Relaxed surfaces of Nb5Se2 (I4/mmm)

Miller indices refer to the conventional cell with roughly a = 3.4 Å, c = 23.8 Å. A slab's termination, or an adsorbate's site, needn't be the most stable one. Unless it was free, the lattice is the bulk crystal's, which may come from another functional.

A (114) slab (25 Nb and 10 Se atoms), relaxed in r2SCAN+rVV10:
35
Lattice="4.7511 0 0 2.3756 12.6247 0 0 0 26.9393" pbc="T T F"
Se 4.751 7.471 7.085
Nb 2.376 8.096 8.078
Nb 4.751 9.547 8.678
Se 2.376 5.866 9.416
Nb 2.376 10.879 9.41
Nb 4.751 6.944 9.91
Nb 4.751 12.307 9.911
Se 2.376 2.266 10.334
Nb 4.751 1.128 10.568
Nb 2.376 8.472 10.715
Nb 4.751 9.968 11.438
Se 4.751 4.904 11.624
Nb 2.376 5.936 12.103
Nb 2.376 11.494 12.058
Nb 2.376 0.526 12.631
Nb 4.751 7.509 12.785
Se 4.751 1.573 13.121
Nb 2.376 9.049 13.47
Se 2.376 3.899 13.818
Nb 4.751 10.588 14.154
Nb 4.751 4.947 14.309
Nb 2.376 12.162 14.836
Nb 2.376 6.603 14.881
Se 2.376 0.568 15.315
Nb 4.751 8.13 15.502
Nb 2.376 9.626 16.224
Nb 2.376 4.344 16.371
Se 4.751 3.207 16.606
Nb 4.751 5.79 17.028
Nb 4.751 11.153 17.029
Nb 2.376 7.218 17.529
Se 2.376 12.232 17.523
Nb 4.751 8.55 18.261
Nb 2.376 10.002 18.861
Se 4.751 10.626 19.855

A (215) slab (80 Nb and 32 Se atoms), relaxed in r2SCAN+rVV10:
112
Lattice="12.8463 0 0 4.3929 14.3678 0 0 0 26.2239" pbc="T T F"
Se 14.046 10.488 7.358
Se 11.92 2.415 7.589
Nb 4.398 14.276 7.707
Nb 3.246 4.532 7.762
Nb 5.293 11.793 7.773
Se 6.455 6.633 7.868
Se 8.867 13.743 7.926
Nb 4.003 2.06 8.044
Nb 6.012 9.29 8.087
Nb 12.985 8.429 8.487
Nb 10.156 0.751 8.612
Nb 15.321 12.547 8.669
Nb 13.75 5.599 8.819
Nb 1.344 2.775 8.942
Se 11.188 6.138 8.916
Nb 3.301 9.927 8.926
Nb 4.172 7.251 9.085
Nb 2.22 0.082 9.151
Nb 5.5 4.598 9.203
Nb 7.648 11.816 9.225
Se 12.761 13.34 9.225
Se 6.242 2.078 9.404
Se 8.29 9.283 9.402
Nb 11.364 3.662 9.906
Nb 13.377 10.889 9.98
Nb 12.236 0.963 10.168
Nb 14.529 8.099 10.421
Nb 4.742 12.679 10.372
Nb 3.698 2.771 10.548
Nb 2.746 5.393 10.539
Nb 5.724 10.042 10.518
Nb 4.761 0.143 10.587
Nb 6.893 7.337 10.562
Se 7.63 4.788 10.8
Se 11.858 8.938 10.775
Se 9.641 1.9 10.857
Se 9.757 11.943 10.888
Nb 12.503 6.41 11.3
Nb 14.476 13.651 11.332
Nb 13.549 3.707 11.552
Nb 15.623 10.942 11.563
Nb 1.724 1.052 11.773
Nb 3.93 8.241 11.778
Nb 5.067 5.527 11.868
Nb 7.166 12.741 11.859
Nb 6.213 2.796 12
Nb 8.297 10.044 12.011
Se 6.781 0.263 12.341
Se 8.905 7.507 12.323
Se 10.957 4.556 12.381
Se 13.007 11.743 12.453
Nb 11.498 1.982 12.808
Nb 13.649 9.23 12.892
Nb 16.985 13.676 12.948
Nb 2.016 6.443 13.066
Nb 5.196 11.007 13.061
Nb 3.151 3.724 13.163
Nb 6.33 8.287 13.158
Nb 4.208 1.054 13.275
Nb 7.543 5.5 13.332
Nb 9.695 12.748 13.416
Se 8.186 2.987 13.771
Se 10.236 10.174 13.843
Se 10.019 0.1 13.883
Se 12.287 7.223 13.901
Nb 12.896 4.686 14.213
Nb 14.98 11.934 14.224
Nb 1.181 1.989 14.365
Nb 4.416 6.489 14.446
Nb 3.279 9.203 14.356
Nb 6.623 13.678 14.451
Nb 5.569 3.788 14.661
Nb 7.643 11.023 14.672
Nb 6.717 1.079 14.892
Nb 8.69 8.32 14.924
Se 11.435 2.787 15.336
Se 9.335 5.792 15.449
Se 13.563 9.942 15.424
Se 11.551 12.83 15.367
Nb 12.039 0.22 15.637
Nb 2.622 4.688 15.706
Nb 14.3 7.393 15.662
Nb 5.601 9.337 15.685
Nb 4.648 11.959 15.676
Nb 6.664 6.631 15.803
Nb 3.605 2.051 15.852
Nb 8.956 13.767 16.056
Nb 7.815 3.841 16.244
Nb 9.829 11.068 16.318
Se 12.903 5.447 16.822
Se 14.951 12.652 16.82
Se 8.432 1.39 16.999
Nb 13.544 2.914 16.999
Nb 15.693 10.132 17.021
Nb 1.734 0.28 17.073
Nb 4.174 7.48 17.139
Nb 5.046 4.803 17.298
Se 10.004 8.592 17.308
Nb 7.003 11.955 17.282
Nb 7.443 9.131 17.405
Nb 5.871 2.183 17.555
Nb 11.037 13.979 17.612
Nb 8.208 6.301 17.737
Nb 2.335 5.44 18.137
Nb 4.344 12.67 18.18
Se 12.326 0.987 18.298
Se 14.738 8.097 18.356
Nb 3.948 0.454 18.517
Nb 3.053 2.937 18.451
Nb 5.101 10.198 18.462
Se 9.273 12.315 18.634
Se 7.147 4.242 18.866

A (213) slab (70 Nb and 28 Se atoms), relaxed in r2SCAN+rVV10:
98
Lattice="11.9354 0 0 0.9456 14.9946 0 0 0 25.1071" pbc="T T F"
Se 10.539 2.14 7.459
Se 10.984 9.617 7.505
Nb 1.021 14.875 7.725
Nb 2.566 12.665 8.02
Nb 2.106 5.28 8.137
Nb 9.129 0.03 8.248
Nb 9.524 7.602 8.249
Se 4.521 0.446 8.448
Nb 3.39 2.928 8.444
Se 4.917 7.95 8.369
Nb 3.859 10.487 8.442
Se 8.324 5.308 8.52
Nb 11.445 12.765 8.5
Nb 11.001 5.386 8.634
Se 8.744 12.824 8.627
Nb 0.546 3.057 9.013
Nb 0.989 10.526 9.023
Nb 2.011 0.627 9.396
Nb 2.465 8.262 9.429
Nb 9.319 3.177 9.641
Nb 4.119 5.824 9.681
Nb 9.782 10.655 9.68
Nb 4.643 13.319 9.714
Nb 10.85 0.774 10.044
Nb 11.311 8.308 9.996
Se 5.33 3.511 10.055
Se 5.81 11.003 10.096
Se 7.982 1.011 10.344
Se 8.447 8.497 10.355
Nb 1.458 13.45 10.448
Nb 0.987 5.993 10.466
Nb 2.562 3.617 10.853
Nb 9.532 6.12 10.935
Nb 3.034 11.153 10.854
Nb 9.978 13.613 11.004
Nb 4.275 1.262 11.084
Nb 4.687 8.781 11.06
Nb 11.238 3.792 11.44
Nb 11.696 11.307 11.448
Se 6.375 13.936 11.647
Se 5.833 6.465 11.662
Nb 0.911 1.448 11.866
Nb 1.392 8.953 11.851
Se 8.435 3.963 11.988
Se 8.88 11.448 12.028
Nb 3.056 6.599 12.207
Nb 3.553 14.106 12.218
Nb 9.506 1.609 12.508
Nb 10.001 9.116 12.528
Nb 4.771 4.254 12.579
Nb 5.266 11.761 12.599
Nb 11.716 6.771 12.9
Nb 12.165 14.259 12.89
Se 5.892 1.922 13.079
Se 6.337 9.407 13.119
Nb 1.926 11.922 13.241
Nb 1.445 4.417 13.256
Se 8.94 6.904 13.446
Se 9.343 14.428 13.46
Nb 3.077 2.063 13.659
Nb 3.534 9.578 13.667
Nb 10.085 4.589 14.048
Nb 10.497 12.108 14.023
Nb 5.74 14.751 14.103
Nb 5.241 7.25 14.172
Nb 11.738 2.217 14.253
Nb 12.21 9.753 14.255
Nb 1.85 7.377 14.641
Nb 2.325 14.914 14.659
Se 6.326 4.873 14.752
Se 6.79 12.359 14.763
Se 8.962 2.367 15.011
Nb 3.461 5.062 15.111
Se 9.443 9.859 15.052
Nb 3.922 12.596 15.063
Nb 10.13 0.051 15.393
Nb 4.99 2.714 15.427
Nb 10.653 7.546 15.426
Nb 5.453 10.192 15.466
Nb 0.372 5.108 15.678
Nb 0.826 12.742 15.711
Nb 1.848 2.844 16.084
Nb 2.291 10.313 16.094
Se 6.028 0.546 16.48
Nb 3.771 7.984 16.473
Nb 3.327 0.605 16.608
Se 6.448 8.062 16.587
Nb 10.913 2.883 16.665
Se 9.855 5.42 16.738
Nb 11.382 10.442 16.663
Se 10.252 12.924 16.659
Nb 5.248 5.768 16.858
Nb 5.643 13.34 16.859
Nb 0.731 8.09 16.97
Nb 0.271 0.704 17.087
Nb 2.762 13.49 17.382
Se 3.788 3.753 17.602
Se 4.233 11.23 17.648

A (101) slab (20 Nb and 8 Se atoms), relaxed in r2SCAN+rVV10 with the first 10 atoms held:
28
Lattice="3.3596 0 0 -1.6798 11.8166 0 0 0 27.6766" pbc="T T F"
Se 1.68 3.697 11.578
Nb 1.68 7.613 12.14
Nb 1.68 10.861 12.607
Nb 0 2.293 13.073
Se 0 6.21 13.636
Nb 0 9.031 14.041
Nb 1.68 0.398 14.498
Se 1.68 3.219 14.903
Nb 1.68 7.135 15.466
Nb 1.68 10.384 15.932
Nb 0 10.02 7.624
Se 1.68 3.874 7.906
Nb 1.68 1.266 8.189
Nb 1.68 8.278 8.762
Nb 1.68 11.334 9.438
Nb 0 2.884 9.623
Se 0 6.771 10.194
Nb 0 9.524 10.713
Nb 1.68 0.923 11.234
Nb 0 1.882 16.416
Se 0 5.736 17.054
Nb 0 8.589 17.361
Nb 0 11.726 17.739
Se 1.68 2.633 18.4
Nb 1.68 6.956 18.678
Nb 1.68 10.03 19.28
Nb 0 0.903 19.546
Se 0 8.216 20.298

A (112) slab (25 Nb and 10 Se atoms), relaxed in r2SCAN+rVV10:
35
Lattice="4.7511 0 0 0 11.9354 0 0 0 25.8668" pbc="T T F"
Se 0 7.673 6.995
Nb 2.376 8.487 7.838
Nb 0 10.031 8.144
Nb 2.376 11.485 8.586
Se 0 3.683 8.695
Nb 0 1.059 8.787
Nb 2.376 2.602 9.131
Se 2.376 6.581 9.599
Nb 0 7.725 9.862
Nb 2.376 9.393 10.351
Nb 0 11.003 10.754
Nb 2.376 0.692 11.052
Nb 0 2.414 11.293
Se 2.376 3.538 11.535
Se 0 6.092 11.959
Nb 2.376 7.194 12.217
Nb 0 8.875 12.575
Nb 2.376 10.517 12.933
Nb 0 0.223 13.292
Nb 2.376 1.905 13.65
Se 0 3.006 13.908
Se 2.376 5.561 14.331
Nb 0 6.684 14.574
Nb 2.376 8.406 14.815
Nb 0 10.031 15.113
Nb 2.376 11.641 15.516
Nb 0 1.374 16.005
Se 2.376 2.517 16.268
Nb 2.376 6.496 16.736
Nb 0 8.039 17.08
Se 0 5.415 17.172
Nb 2.376 9.548 17.28
Nb 0 11.003 17.723
Nb 2.376 0.611 18.029
Se 0 1.426 18.871
